Relaxed point defects in HgZn3Te4 (Pmn21)

Each is one defect in a periodic cell, named by the atoms that it adds and removes. Nearby atoms may have rearranged, and its site needn't be the most stable one. Unless it was free, the lattice is the bulk crystal's, which may come from another functional.

One interstitial Cu atom (CuHg2Te8Zn6), relaxed in r2SCAN+rVV10 with the lattice free:
17
Lattice="-0.0496 0.0397 -7.2235 -0.01 -7.5642 0.0419 -8.7261 -0.0116 -0.0603" pbc="T T T"
Zn -2.154 -2.651 -7.173
Te -4.212 -6.369 -4.671
Te -6.46 -2.574 -4.716
Te -2.239 -2.532 -4.562
Te -8.672 -6.355 -4.519
Zn -6.369 -5.038 -3.831
Zn -8.732 -1.442 -3.836
Zn -2.145 -5.022 -3.723
Cu -4.335 -1.28 -3.711
Hg -6.406 -0.103 -2.628
Te -2.176 -5.066 -1.066
Te -6.298 -4.992 -1.07
Te -8.669 -1.53 -1.074
Te -4.122 -1.334 -1.017
Hg -8.63 -6.365 -0.112
Zn -4.224 -6.393 -0.079
Zn -6.346 -2.487 -0.119

Li in place of one Zn atom (Hg6LiTe24Zn17, charge +1), relaxed in r2SCAN+rVV10:
48
Lattice="0 7.551 -7.1916 8.721 0 -7.1916 -8.721 -7.551 -7.1916" pbc="T T T"
Te -0.228 1.12 -18.81
Zn -0.072 -1.324 -17.947
Li 1.844 2.132 -17.711
Te 0.117 -1.415 -15.307
Te 2.273 2.598 -15.225
Te -4.303 -1.157 -15.081
Zn 2.31 -2.659 -14.487
Zn -2.128 -2.498 -14.49
Zn -4.41 1.416 -14.513
Hg -0.101 -6.344 -14.381
Hg -0.011 1.255 -14.396
Zn 4.321 1.332 -14.352
Zn 6.561 5.012 -14.404
Te 2.604 -3.168 -11.884
Te -4.566 1.939 -11.908
Te -4.461 -6.136 -11.806
Te -1.93 -2.601 -11.841
Te -6.667 -2.473 -11.832
Te 6.635 4.908 -11.771
Te 4.272 1.294 -11.733
Te 2.19 5.041 -11.711
Te -0.078 1.295 -11.566
Zn -6.63 -4.967 -10.932
Zn -2.273 -5.064 -10.847
Zn 6.438 2.477 -10.815
Zn 2.15 2.572 -10.801
Zn -2.223 2.679 -10.821
Hg -4.299 -1.724 -10.664
Hg 4.473 -1.321 -10.744
Hg 4.481 6.37 -10.707
Zn -0.352 -1.039 -10.557
Te -6.539 -5.051 -8.323
Te -2.271 -4.955 -8.23
Te -2.335 2.578 -8.204
Te 2.259 2.573 -8.182
Te 6.399 2.6 -8.202
Te 0.023 6.136 -8.184
Te 0.079 -1.385 -8.08
Te -4.293 -1.209 -7.96
Te 4.406 -1.223 -7.954
Zn 2.226 5.044 -7.28
Zn -2.13 -2.539 -7.205
Hg -0.059 1.311 -7.182
Zn 4.338 1.306 -7.233
Zn 2.286 -2.531 -7.126
Te -1.908 -2.482 -4.589
Te -0.067 1.273 -4.39
Zn 0.139 -1.215 -3.597

Li in place of one Zn atom (Hg12LiTe48Zn35, charge -1), relaxed in r2SCAN+rVV10:
96
Lattice="8.721 7.551 -7.1916 -8.721 7.551 -7.1916 0 15.1021 7.1916" pbc="T T T"
Te -2.091 12.513 -11.784
Te 2.097 12.558 -11.768
Te -0.031 16.311 -11.526
Zn -0.022 13.819 -10.825
Zn 0.034 21.359 -10.845
Te -6.458 10.116 -8.156
Te -2.274 10.124 -8.201
Te 2.261 10.122 -8.186
Te 6.45 10.117 -8.192
Te -0.009 13.708 -8.18
Te -2.272 17.659 -8.186
Te 2.292 17.679 -8.181
Te 0.008 21.232 -8.195
Te -4.353 13.882 -7.966
Te 4.358 13.884 -7.965
Zn -4.344 8.847 -7.2
Hg -0.02 8.79 -7.167
Zn 4.354 8.864 -7.225
Zn -6.542 12.587 -7.201
Zn -2.177 12.563 -7.213
Zn 2.178 12.575 -7.23
Zn 6.526 12.563 -7.222
Zn -4.364 16.408 -7.214
Hg 0.06 16.368 -7.189
Zn 4.326 16.418 -7.205
Zn -2.176 20.103 -7.233
Zn 2.185 20.073 -7.211
Hg -0.011 23.854 -7.183
Te -2.085 4.976 -4.586
Te 2.1 4.98 -4.581
Te -4.309 8.987 -4.611
Te 4.35 8.96 -4.595
Te -6.652 12.536 -4.611
Te -2.091 12.539 -4.578
Te 2.097 12.546 -4.59
Te 6.645 12.524 -4.587
Te -4.343 16.51 -4.581
Te 4.375 16.508 -4.569
Te -2.074 20.091 -4.594
Te 2.093 20.096 -4.57
Te -4.362 24.053 -4.579
Te 4.37 24.064 -4.584
Te 0.037 8.774 -4.367
Te 0.008 16.326 -4.366
Te 0.017 23.88 -4.373
Zn -2.156 10.07 -3.657
Zn 0.001 6.249 -3.628
Hg 4.382 6.331 -3.575
Hg -4.339 6.406 -3.597
Li -6.534 10.068 -3.646
Zn 2.194 10.099 -3.629
Zn 6.55 10.061 -3.639
Hg -4.428 13.845 -3.605
Zn -0.002 13.805 -3.625
Hg 4.387 13.868 -3.578
Zn -6.528 17.632 -3.629
Zn -2.162 17.644 -3.632
Zn 2.188 17.643 -3.635
Zn 6.554 17.651 -3.625
Hg -4.352 21.415 -3.571
Zn 0.006 21.361 -3.614
Hg 4.364 21.431 -3.566
Zn -2.164 25.183 -3.637
Zn 2.192 25.214 -3.634
Te -0.01 6.145 -0.998
Te -2.29 10.115 -1.007
Te 2.261 10.112 -0.989
Te -0.004 13.689 -0.985
Te -6.462 17.667 -0.989
Te -2.286 17.667 -0.995
Te 2.259 17.668 -0.989
Te 6.44 17.664 -0.989
Te -0.005 21.248 -0.979
Te -4.374 13.877 -0.779
Te 4.359 13.877 -0.764
Te -4.367 21.42 -0.77
Te 4.362 21.428 -0.758
Hg -0.03 8.778 0.015
Zn -2.201 12.556 -0.046
Zn 2.181 12.556 -0.03
Hg -0.016 16.327 0.019
Zn -4.377 16.395 -0.028
Zn 4.344 16.404 -0.023
Zn -6.548 20.111 -0.018
Zn -2.19 20.109 -0.023
Zn 2.18 20.11 -0.023
Zn 6.545 20.109 -0.029
Hg -0.022 1.222 0.094
Te -2.091 12.541 2.595
Te 2.093 12.529 2.604
Te -0.001 8.793 2.822
Te 0.015 16.323 2.826
Zn 0.002 13.797 3.566
Zn -2.16 17.642 3.562
Zn 2.187 17.644 3.597
Te -0.001 13.698 6.196

As in place of one Te atom (AsHg6Te23Zn18, charge +1), relaxed in r2SCAN+rVV10:
48
Lattice="0 7.551 -7.1916 8.721 0 -7.1916 -8.721 -7.551 -7.1916" pbc="T T T"
Te 0.035 1.048 -18.806
Zn 0.051 -1.454 -18.115
Zn 1.985 2.661 -18.087
Te 0.01 -1.374 -15.499
Te 2.251 2.579 -15.437
Te -4.274 -1.271 -15.068
Zn -2.054 -2.595 -14.473
Hg -0.007 -6.353 -14.406
Hg -0.005 1.233 -14.418
Zn -4.354 1.282 -14.427
Zn 4.295 1.288 -14.437
Zn 6.534 4.969 -14.432
Zn 1.963 -2.586 -14.259
Te -1.364 -2.725 -11.898
As 1.374 -2.743 -11.89
Te -4.298 -6.108 -11.758
Te -6.535 -2.643 -11.835
Te 4.295 1.45 -11.809
Te -4.435 1.537 -11.788
Te 6.623 4.931 -11.804
Te 2.144 5.086 -11.747
Te 0.008 1.372 -11.604
Zn -2.038 -5.095 -10.859
Zn -6.495 -5.055 -10.757
Zn -2.21 2.545 -10.782
Zn 6.534 2.51 -10.825
Zn 2.162 2.647 -10.797
Hg 4.474 6.374 -10.684
Zn 0.359 -0.97 -10.602
Hg 4.673 -0.996 -10.603
Hg -4.838 -0.885 -10.521
Te -6.446 -5 -8.151
Te -2.277 -4.986 -8.232
Te -2.301 2.519 -8.177
Te 2.286 2.545 -8.18
Te 6.437 2.513 -8.209
Te -0.001 6.096 -8.201
Te -0.015 -1.337 -8.079
Te 4.324 -1.268 -7.894
Te -4.494 -1.288 -7.807
Zn -2.227 -2.547 -7.294
Zn 2.21 5.013 -7.282
Zn 2.113 -2.583 -7.179
Zn 4.354 1.288 -7.186
Hg -0.002 1.321 -7.095
Te -2.119 -2.578 -4.629
Te 0.02 1.243 -4.318
Zn -0.007 -1.308 -3.631

As in place of one Te atom (AsHg12Te47Zn36, charge -1), relaxed in r2SCAN+rVV10:
96
Lattice="8.721 7.551 -7.1916 -8.721 7.551 -7.1916 0 15.1021 7.1916" pbc="T T T"
Te -2.048 12.566 -11.782
Te 2.067 12.564 -11.779
As 0.004 16.335 -11.443
Zn 0.014 14.007 -10.866
Zn 0.009 21.335 -10.831
Te -6.508 10.083 -8.173
Te -2.282 10.126 -8.186
Te 2.279 10.125 -8.186
Te 6.504 10.082 -8.173
Te -0.003 13.701 -8.199
Te -2.273 17.67 -8.2
Te 2.267 17.671 -8.2
Te -0.014 21.253 -8.186
Te -4.37 13.881 -7.969
Te 4.363 13.877 -7.97
Hg -0.001 8.801 -7.181
Zn -4.387 8.877 -7.218
Zn 4.384 8.877 -7.218
Zn -6.54 12.529 -7.23
Zn 6.528 12.526 -7.227
Zn -2.179 12.579 -7.232
Zn 2.171 12.577 -7.233
Hg -0.001 16.329 -7.18
Zn -4.351 16.414 -7.221
Zn 4.343 16.408 -7.222
Zn -2.203 20.104 -7.236
Zn 2.168 20.107 -7.238
Hg -0.002 23.89 -7.173
Te -2.08 4.976 -4.59
Te 2.099 4.977 -4.588
Te -4.388 8.967 -4.584
Te 4.394 8.97 -4.584
Te -6.638 12.492 -4.591
Te -2.085 12.533 -4.59
Te 2.095 12.533 -4.589
Te 6.651 12.493 -4.591
Te -4.358 16.495 -4.583
Te 4.364 16.494 -4.582
Te -2.085 20.084 -4.596
Te 2.098 20.083 -4.594
Te -4.349 24.07 -4.579
Te 4.361 24.072 -4.579
Te 0.004 8.766 -4.368
Te 0.003 16.315 -4.365
Te 0.006 23.875 -4.361
Zn -6.708 9.982 -3.682
Zn 6.714 9.982 -3.68
Zn 0.01 6.238 -3.619
Hg -4.361 6.331 -3.596
Hg 4.387 6.332 -3.594
Zn -2.191 10.077 -3.649
Zn 2.196 10.079 -3.645
Hg -4.383 13.844 -3.589
Zn 0.006 13.789 -3.624
Hg 4.398 13.845 -3.587
Zn -6.54 17.637 -3.638
Zn -2.174 17.634 -3.64
Zn 2.18 17.634 -3.637
Zn 6.549 17.638 -3.64
Zn 0.011 21.344 -3.62
Hg -4.35 21.433 -3.572
Hg 4.368 21.435 -3.571
Zn -2.163 25.231 -3.633
Zn 2.174 25.23 -3.632
Te -0.004 6.138 -0.984
Te -2.28 10.121 -1.004
Te 2.27 10.124 -1
Te -0.009 13.695 -0.991
Te -6.455 17.686 -0.998
Te -2.278 17.675 -1.001
Te 2.268 17.677 -0.997
Te 6.451 17.687 -1.002
Te -0.005 21.252 -0.985
Te -4.374 13.892 -0.772
Te 4.352 13.899 -0.772
Te -4.371 21.439 -0.768
Te 4.364 21.438 -0.768
Hg -0.004 8.78 0.006
Zn -2.2 12.567 -0.04
Zn 2.18 12.571 -0.039
Hg -0.006 16.335 0.019
Zn -4.371 16.42 -0.022
Zn 4.365 16.427 -0.023
Zn -6.573 20.139 -0.033
Zn -2.196 20.124 -0.035
Zn 2.185 20.126 -0.035
Zn 6.565 20.138 -0.036
Hg 0.001 1.232 0.403
Te -2.084 12.537 2.598
Te 2.097 12.535 2.599
Te 0.005 8.769 2.816
Te 0.008 16.318 2.815
Zn 0.009 13.795 3.59
Zn -2.164 17.636 3.586
Zn 2.182 17.639 3.586
Te -0.002 13.767 6.209

P in place of one Te atom (Hg6PTe23Zn18, charge +1), relaxed in r2SCAN+rVV10:
48
Lattice="0 7.551 -7.1916 8.721 0 -7.1916 -8.721 -7.551 -7.1916" pbc="T T T"
Te 0.032 1.039 -18.8
Zn 0.068 -1.464 -18.095
Te 0.005 -1.359 -15.48
Te 2.247 2.593 -15.462
Te -4.28 -1.258 -15.058
Zn -2.064 -2.595 -14.488
Hg -0.011 -6.364 -14.402
Zn -4.361 1.299 -14.411
Hg -0.004 1.263 -14.414
Zn 4.289 1.294 -14.439
Zn 6.54 4.967 -14.425
Zn 1.905 -2.589 -14.176
Te -1.362 -2.755 -11.912
P 1.24 -2.784 -11.916
Te -4.313 -6.117 -11.755
Te -6.516 -2.63 -11.829
Te 4.297 1.441 -11.807
Te -4.465 1.575 -11.772
Te 6.64 4.934 -11.797
Te 2.172 5.072 -11.755
Te 0.017 1.34 -11.599
Zn -2.049 -5.119 -10.857
Zn 1.931 -4.811 -10.926
Zn -2.205 2.532 -10.781
Zn 6.537 2.508 -10.839
Zn 2.159 2.636 -10.791
Zn -6.498 -5.039 -10.748
Hg 4.485 6.369 -10.674
Zn 0.452 -1.018 -10.643
Hg 4.756 -0.999 -10.605
Hg -4.877 -0.838 -10.479
Te -2.284 -4.976 -8.23
Te -2.299 2.517 -8.174
Te 2.288 2.547 -8.174
Te 6.439 2.51 -8.22
Te 0.002 6.091 -8.208
Te -6.457 -4.983 -8.135
Te -0.009 -1.338 -8.115
Te 4.336 -1.268 -7.9
Te -4.532 -1.291 -7.769
Zn -2.238 -2.527 -7.317
Zn 2.208 5.015 -7.277
Zn 2.111 -2.578 -7.189
Zn 4.357 1.286 -7.187
Hg 0.002 1.309 -7.104
Te -2.063 -2.591 -4.647
Te 0.029 1.247 -4.326
Zn 0.038 -1.303 -3.643

P in place of one Te atom (Hg12PTe47Zn36, charge -1), relaxed in r2SCAN+rVV10:
96
Lattice="8.721 7.551 -7.1916 -8.721 7.551 -7.1916 0 15.1021 7.1916" pbc="T T T"
Te 2.099 12.532 -11.775
Te -2.084 12.554 -11.769
Te 0.029 16.35 -11.543
Zn 0.219 21.214 -10.916
Zn 0.019 13.825 -10.806
Te -2.272 10.136 -8.176
Te 2.262 10.122 -8.184
Te 6.44 10.129 -8.18
Te -0.009 13.714 -8.169
Te -2.281 17.673 -8.186
Te 2.279 17.706 -8.234
Te 0.024 21.23 -8.225
Te -6.452 10.167 -8.148
Te 4.35 13.894 -7.956
Te -4.401 13.871 -7.9
Hg -0.013 8.784 -7.152
Zn -4.372 8.872 -7.207
Zn 4.354 8.865 -7.208
Zn -2.192 12.585 -7.183
Zn 2.173 12.574 -7.225
Zn 6.53 12.582 -7.208
Zn -4.363 16.415 -7.173
Hg 0.031 16.372 -7.192
Zn 4.345 16.434 -7.235
Zn -2.16 20.125 -7.241
Zn 2.206 20.132 -7.22
Hg 0.009 23.846 -7.197
Zn -6.566 12.563 -6.923
Te -2.085 4.997 -4.571
Te 2.093 4.987 -4.584
Te 4.357 8.944 -4.573
Te -4.389 9.007 -4.577
P -6.711 12.499 -4.604
Te 2.087 12.537 -4.583
Te 6.667 12.541 -4.58
Te -2.146 12.582 -4.554
Te 4.368 16.508 -4.591
Te -2.084 20.073 -4.596
Te 2.096 20.083 -4.578
Te 4.369 24.044 -4.6
Te -4.355 24.069 -4.568
Te -4.351 16.424 -4.546
Te 0.008 16.328 -4.375
Te 0.004 23.868 -4.377
Te -0.007 8.771 -4.35
Zn -6.564 10.359 -3.735
Hg -4.73 13.645 -3.707
Zn -6.515 17.62 -3.652
Zn 0.017 6.246 -3.576
Hg -4.358 6.376 -3.578
Zn -2.186 10.124 -3.648
Zn 2.174 10.088 -3.625
Zn 6.554 10.091 -3.643
Zn -0.021 13.798 -3.622
Hg 4.39 13.864 -3.584
Zn -2.192 17.619 -3.64
Zn 2.184 17.635 -3.635
Zn 6.576 17.613 -3.639
Zn 0.004 21.34 -3.62
Hg -4.346 21.42 -3.575
Hg 4.374 21.41 -3.576
Zn -2.158 25.204 -3.625
Zn 2.187 25.182 -3.638
Hg 4.358 6.316 -3.506
Te 0.021 6.126 -0.951
Te -2.266 10.121 -1.001
Te 2.267 10.122 -0.983
Te -0.004 13.704 -0.98
Te -6.453 17.681 -0.999
Te -2.276 17.684 -0.99
Te 2.267 17.678 -0.991
Te 6.451 17.678 -0.991
Te -0.008 21.251 -0.984
Te -4.361 13.882 -0.844
Te 4.366 13.893 -0.769
Te -4.366 21.441 -0.764
Te 4.351 21.438 -0.767
Zn -2.213 12.573 -0.051
Zn -4.37 16.383 -0.054
Hg 0.009 1.247 0.038
Hg -0.009 8.768 0.039
Zn 2.184 12.574 -0.036
Hg -0.009 16.341 0.029
Zn 4.358 16.42 -0.017
Zn -6.546 20.121 -0.034
Zn -2.193 20.125 -0.017
Zn 2.174 20.123 -0.025
Zn 6.527 20.125 -0.025
Te -2.082 12.52 2.593
Te 2.099 12.531 2.604
Te 0.029 8.725 2.843
Te 0.01 16.329 2.838
Zn 0.005 13.791 3.568
Zn -2.181 17.642 3.563
Zn 2.186 17.657 3.606
Te -0.009 13.706 6.207

Ag in place of one Zn atom (AgHg6Te24Zn17, charge -1), relaxed in r2SCAN+rVV10:
48
Lattice="0 7.551 -7.1916 8.721 0 -7.1916 -8.721 -7.551 -7.1916" pbc="T T T"
Te -0.067 1.191 -18.767
Zn -0.024 -1.291 -18.023
Ag 2.2 2.547 -18.018
Te -0.021 -1.388 -15.392
Te 2.297 2.544 -15.282
Te -4.359 -1.259 -15.143
Zn -2.173 -2.55 -14.403
Zn 2.163 -2.505 -14.438
Zn -4.324 1.283 -14.417
Zn 4.347 1.286 -14.359
Zn 6.531 5.002 -14.427
Hg -0.019 -6.321 -14.335
Hg 0.019 1.258 -14.334
Te -4.403 -6.153 -11.768
Te -2.045 -2.591 -11.777
Te -6.626 -2.536 -11.771
Te 2.072 -2.459 -11.841
Te -4.26 1.363 -11.825
Te 2.091 5.014 -11.753
Te 6.637 4.963 -11.793
Te 4.378 1.392 -11.741
Te 0.029 1.26 -11.527
Zn -2.19 -5.051 -10.849
Zn -6.553 -4.984 -10.79
Zn 0.019 -1.274 -10.815
Hg 4.331 -1.274 -10.763
Hg -4.297 -1.215 -10.793
Zn -2.16 2.527 -10.837
Zn 6.542 2.532 -10.815
Zn 2.204 2.55 -10.813
Hg 4.392 6.304 -10.748
Te -6.44 -4.998 -8.163
Te -2.261 -4.989 -8.215
Te 0.013 -1.414 -8.176
Te 2.273 2.547 -8.172
Te -2.29 2.556 -8.194
Te 6.439 2.559 -8.191
Te -0.002 6.137 -8.187
Te -4.354 -1.238 -7.981
Te 4.355 -1.243 -7.95
Zn 2.178 -2.574 -7.192
Zn -2.195 -2.545 -7.232
Hg -0.03 1.23 -7.172
Zn 4.357 1.294 -7.205
Zn 2.162 5.001 -7.21
Te -2.084 -2.56 -4.589
Te 0.007 1.243 -4.358
Zn -0.006 -1.297 -3.617

Ag in place of one Zn atom (AgHg6Te24Zn17, atomic moments summing to 0.7 μB), relaxed in r2SCAN+rVV10:
48
Lattice="0 7.551 -7.1916 8.721 0 -7.1916 -8.721 -7.551 -7.1916" pbc="T T T"
Te 0.023 1.219 -18.751
Zn 0.028 -1.305 -17.982
Zn 2.223 2.51 -18.035
Te 0.006 -1.398 -15.36
Te 2.288 2.559 -15.402
Te -4.36 -1.251 -15.144
Zn -2.19 -2.576 -14.454
Zn 2.199 -2.567 -14.463
Hg -0.01 -6.318 -14.363
Zn -4.347 1.286 -14.41
Hg -0.008 1.281 -14.364
Zn 4.346 1.284 -14.411
Zn 6.528 5.007 -14.422
Te 2.136 -2.639 -11.857
Te -4.364 -6.169 -11.792
Te -6.612 -2.557 -11.781
Te -2.074 -2.644 -11.85
Te -4.304 1.378 -11.782
Te 4.335 1.405 -11.782
Te 2.103 5.04 -11.762
Te 6.662 4.982 -11.784
Te 0.016 1.358 -11.59
Zn -6.523 -5.011 -10.826
Zn -2.173 -5.038 -10.844
Hg -4.277 -1.275 -10.791
Ag 0.034 -1.249 -10.817
Hg 4.305 -1.23 -10.752
Zn 6.532 2.533 -10.836
Zn -2.16 2.589 -10.8
Zn 2.184 2.601 -10.813
Hg 4.407 6.308 -10.746
Te -6.436 -5.026 -8.199
Te -2.287 -4.982 -8.216
Te 2.257 2.546 -8.181
Te 6.437 2.533 -8.212
Te -2.271 2.557 -8.174
Te 0 6.14 -8.176
Te -0.007 -1.421 -8.094
Te -4.348 -1.245 -7.986
Te 4.343 -1.248 -7.951
Zn -2.182 -2.55 -7.19
Zn 2.154 -2.556 -7.196
Zn 4.339 1.291 -7.225
Zn 2.166 4.994 -7.225
Hg -0.019 1.188 -7.148
Te -2.107 -2.523 -4.557
Te 0.008 1.26 -4.346
Zn 0.007 -1.269 -3.613

Ag in place of one Zn atom (AgHg6Te24Zn17, charge +1), relaxed in r2SCAN+rVV10:
48
Lattice="0 7.551 -7.1916 8.721 0 -7.1916 -8.721 -7.551 -7.1916" pbc="T T T"
Te -0.02 1.19 -18.827
Ag 2.203 2.612 -18.082
Zn 0.032 -1.282 -18.027
Te -0.032 -1.376 -15.407
Te 2.294 2.559 -15.338
Te -4.373 -1.269 -15.152
Zn 2.129 -2.527 -14.465
Hg -0.028 -6.349 -14.41
Zn -2.188 -2.545 -14.418
Zn -4.326 1.259 -14.418
Hg 0.017 1.252 -14.351
Zn 4.308 1.271 -14.351
Zn 6.498 4.99 -14.413
Te 2.042 -2.417 -11.859
Te -4.336 -6.152 -11.767
Te -6.603 -2.556 -11.772
Te -2.005 -2.573 -11.792
Te -4.282 1.349 -11.817
Te 2.09 5.031 -11.753
Te 6.651 4.973 -11.785
Te 4.374 1.411 -11.737
Te -0.001 1.317 -11.544
Zn -6.501 -4.995 -10.793
Zn -2.123 -5.016 -10.837
Hg -4.27 -1.238 -10.79
Zn 0.017 -1.183 -10.786
Zn 6.595 2.532 -10.807
Zn -2.189 2.579 -10.799
Zn 2.211 2.584 -10.799
Hg 4.35 -1.251 -10.746
Hg 4.408 6.31 -10.749
Te -6.432 -5.012 -8.166
Te -2.264 -4.981 -8.212
Te 0 -1.41 -8.171
Te -2.306 2.546 -8.172
Te 2.276 2.536 -8.166
Te 6.435 2.561 -8.191
Te -0.015 6.107 -8.178
Te 4.337 -1.256 -7.95
Te -4.376 -1.242 -7.984
Zn 2.15 -2.587 -7.181
Zn -2.21 -2.538 -7.236
Hg -0.03 1.216 -7.173
Zn 4.352 1.274 -7.198
Zn 2.158 4.98 -7.208
Te -2.099 -2.541 -4.593
Te 0.038 1.243 -4.364
Zn 0 -1.284 -3.605

Sb in place of one Te atom (Hg6SbTe23Zn18, atomic moments summing to 0.6 μB), relaxed in r2SCAN+rVV10:
48
Lattice="0 7.551 -7.1916 8.721 0 -7.1916 -8.721 -7.551 -7.1916" pbc="T T T"
Sb 0.02 1.272 -18.674
Zn 0.001 -1.287 -17.999
Zn 2.197 2.488 -18.02
Te -0.002 -1.42 -15.374
Te 2.298 2.562 -15.374
Te -4.363 -1.245 -15.155
Zn -2.194 -2.572 -14.418
Zn 2.182 -2.573 -14.434
Hg -0.002 1.249 -14.387
Zn -4.38 1.305 -14.42
Zn 4.351 1.289 -14.402
Zn 6.532 5.019 -14.449
Hg -0.004 -6.343 -14.157
Te -4.392 -6.138 -11.802
Te -2.067 -2.593 -11.78
Te 2.112 -2.581 -11.799
Te -6.634 -2.533 -11.803
Te -4.319 1.406 -11.794
Te 4.359 1.395 -11.783
Te 2.096 5.011 -11.797
Te 6.645 4.999 -11.806
Te 0.031 1.23 -11.576
Zn -2.176 -5.075 -10.823
Zn -6.552 -5.007 -10.832
Zn 0.028 -1.308 -10.832
Hg 4.38 -1.256 -10.761
Hg -4.341 -1.237 -10.786
Zn -2.145 2.533 -10.832
Zn 6.533 2.539 -10.83
Zn 2.192 2.555 -10.837
Hg 4.386 6.313 -10.766
Te -6.477 -5.021 -8.213
Te -2.292 -4.992 -8.187
Te -0.002 -1.41 -8.201
Te 6.482 2.539 -8.212
Te -2.28 2.563 -8.201
Te 2.267 2.565 -8.203
Te -0.011 6.172 -8.218
Te -4.367 -1.243 -7.975
Te 4.354 -1.221 -7.965
Zn -2.194 -2.545 -7.233
Zn 2.171 -2.54 -7.234
Hg -0.013 1.231 -7.195
Zn 4.366 1.329 -7.241
Zn 2.145 5.021 -7.249
Te -2.069 -2.565 -4.6
Te -0.007 1.255 -4.394
Zn 0.013 -1.285 -3.643

Sb in place of one Te atom (Hg6SbTe23Zn18, charge +1), loosely relaxed in r2SCAN+rVV10:
48
Lattice="0 7.551 -7.1916 8.721 0 -7.1916 -8.721 -7.551 -7.1916" pbc="T T T"
Te 0.025 1.25 -18.756
Zn 0.023 -1.278 -18.006
Zn 2.215 2.556 -18.03
Te -0.002 -1.418 -15.381
Te 2.333 2.508 -15.392
Te -4.383 -1.271 -15.156
Hg -0.026 -6.306 -14.369
Zn -2.207 -2.565 -14.419
Zn 2.181 -2.562 -14.441
Zn -4.377 1.247 -14.371
Hg -0.002 1.239 -14.408
Zn 4.406 1.244 -14.389
Zn 6.476 5.016 -14.404
Te -4.357 -6.155 -11.788
Te -2.049 -2.57 -11.799
Te 2.094 -2.555 -11.823
Te -6.624 -2.546 -11.787
Te -4.33 1.393 -11.759
Te 4.359 1.4 -11.771
Te 2.081 4.997 -11.769
Te 6.649 4.995 -11.777
Te 0.02 1.239 -11.604
Zn -6.524 -5.004 -10.83
Zn -2.164 -5.015 -10.84
Hg -4.309 -1.263 -10.783
Zn 0.035 -1.277 -10.781
Hg 4.366 -1.242 -10.768
Zn -2.132 2.534 -10.79
Zn 2.175 2.548 -10.807
Zn 6.551 2.542 -10.83
Hg 4.379 6.307 -10.768
Te -6.426 -5.017 -8.192
Te -2.294 -5.003 -8.203
Sb 0.004 -1.504 -8.227
Te 2.21 2.536 -8.176
Te 6.415 2.548 -8.199
Te -2.248 2.581 -8.163
Te -0.039 6.16 -8.172
Te -4.313 -1.269 -7.978
Te 4.286 -1.247 -7.962
Zn -2.163 -2.581 -7.168
Zn 2.12 -2.625 -7.199
Hg -0.06 0.963 -7.236
Zn 4.299 1.283 -7.223
Zn 2.117 4.979 -7.228
Te -2.066 -2.568 -4.554
Te 0.009 1.275 -4.402
Zn 0.02 -1.234 -3.609

Sb in place of one Te atom (Hg12SbTe47Zn36, charge -1), relaxed in r2SCAN+rVV10:
96
Lattice="8.721 7.551 -7.1916 -8.721 7.551 -7.1916 0 15.1021 7.1916" pbc="T T T"
Te -2.07 12.515 -11.76
Te 2.087 12.515 -11.761
Sb 0.004 16.32 -11.434
Zn 0.012 13.851 -10.804
Zn 0.006 21.332 -10.809
Te -6.48 10.106 -8.179
Te -2.281 10.124 -8.165
Te 2.275 10.122 -8.164
Te 6.476 10.104 -8.181
Te -2.289 17.685 -8.16
Te 2.277 17.689 -8.158
Te -0.01 21.247 -8.164
Te -0.004 13.682 -8.146
Te -4.369 13.891 -7.947
Te 4.352 13.892 -7.947
Hg -0.002 8.797 -7.16
Zn -4.387 8.879 -7.201
Zn 4.383 8.875 -7.204
Zn -6.536 12.54 -7.209
Zn 6.515 12.538 -7.213
Zn -2.192 12.576 -7.203
Zn 2.176 12.573 -7.199
Hg -0.004 16.334 -7.195
Zn -4.361 16.419 -7.199
Zn 4.347 16.42 -7.198
Zn -2.199 20.114 -7.203
Zn 2.175 20.119 -7.201
Hg -0.005 23.886 -7.156
Te -2.087 4.983 -4.574
Te 2.102 4.984 -4.57
Te -4.347 8.964 -4.566
Te 4.353 8.964 -4.569
Te -6.618 12.53 -4.572
Te -2.086 12.533 -4.564
Te 2.098 12.533 -4.56
Te 6.632 12.528 -4.578
Te -4.353 16.512 -4.562
Te 4.365 16.513 -4.562
Te -2.081 20.084 -4.566
Te 2.095 20.086 -4.562
Te -4.356 24.047 -4.572
Te 4.373 24.046 -4.572
Te 0.007 16.32 -4.368
Te 0.004 8.762 -4.348
Te 0.008 23.872 -4.347
Zn 0.008 6.236 -3.598
Hg -4.374 6.329 -3.57
Hg 4.397 6.33 -3.569
Zn 6.595 10.048 -3.633
Zn -6.589 10.05 -3.632
Zn -2.171 10.078 -3.617
Zn 2.18 10.078 -3.618
Zn 0.006 13.798 -3.612
Hg -4.366 13.872 -3.563
Hg 4.386 13.872 -3.565
Zn -6.538 17.634 -3.605
Zn -2.163 17.633 -3.614
Zn 2.177 17.635 -3.616
Zn 6.554 17.632 -3.605
Zn 0.007 21.348 -3.603
Zn -2.176 25.188 -3.61
Zn 2.196 25.19 -3.611
Hg -4.354 21.419 -3.546
Hg 4.376 21.418 -3.546
Te -0.006 6.133 -0.961
Te -2.274 10.121 -0.977
Te 2.262 10.124 -0.976
Te -0.011 13.7 -0.973
Te -6.454 17.679 -0.972
Te -2.274 17.677 -0.978
Te 2.265 17.681 -0.978
Te 6.445 17.68 -0.972
Te -0.007 21.252 -0.969
Te -4.37 13.89 -0.752
Te 4.351 13.891 -0.754
Te -4.376 21.438 -0.741
Te 4.364 21.435 -0.741
Hg -0.005 8.774 0.033
Zn -2.199 12.568 -0.016
Zn 2.175 12.571 -0.018
Zn -4.367 16.417 -0.013
Zn 4.356 16.418 -0.014
Zn -6.571 20.131 -0.013
Zn -2.198 20.126 -0.012
Zn 2.18 20.128 -0.011
Zn 6.558 20.133 -0.009
Hg -0.003 16.337 0.051
Hg -0.002 1.232 0.282
Te -2.081 12.524 2.615
Te 2.094 12.526 2.616
Te 0.008 8.765 2.842
Te 0.008 16.321 2.847
Zn 0.008 13.788 3.598
Zn -2.175 17.641 3.592
Zn 2.193 17.641 3.592
Te -0.005 13.727 6.207
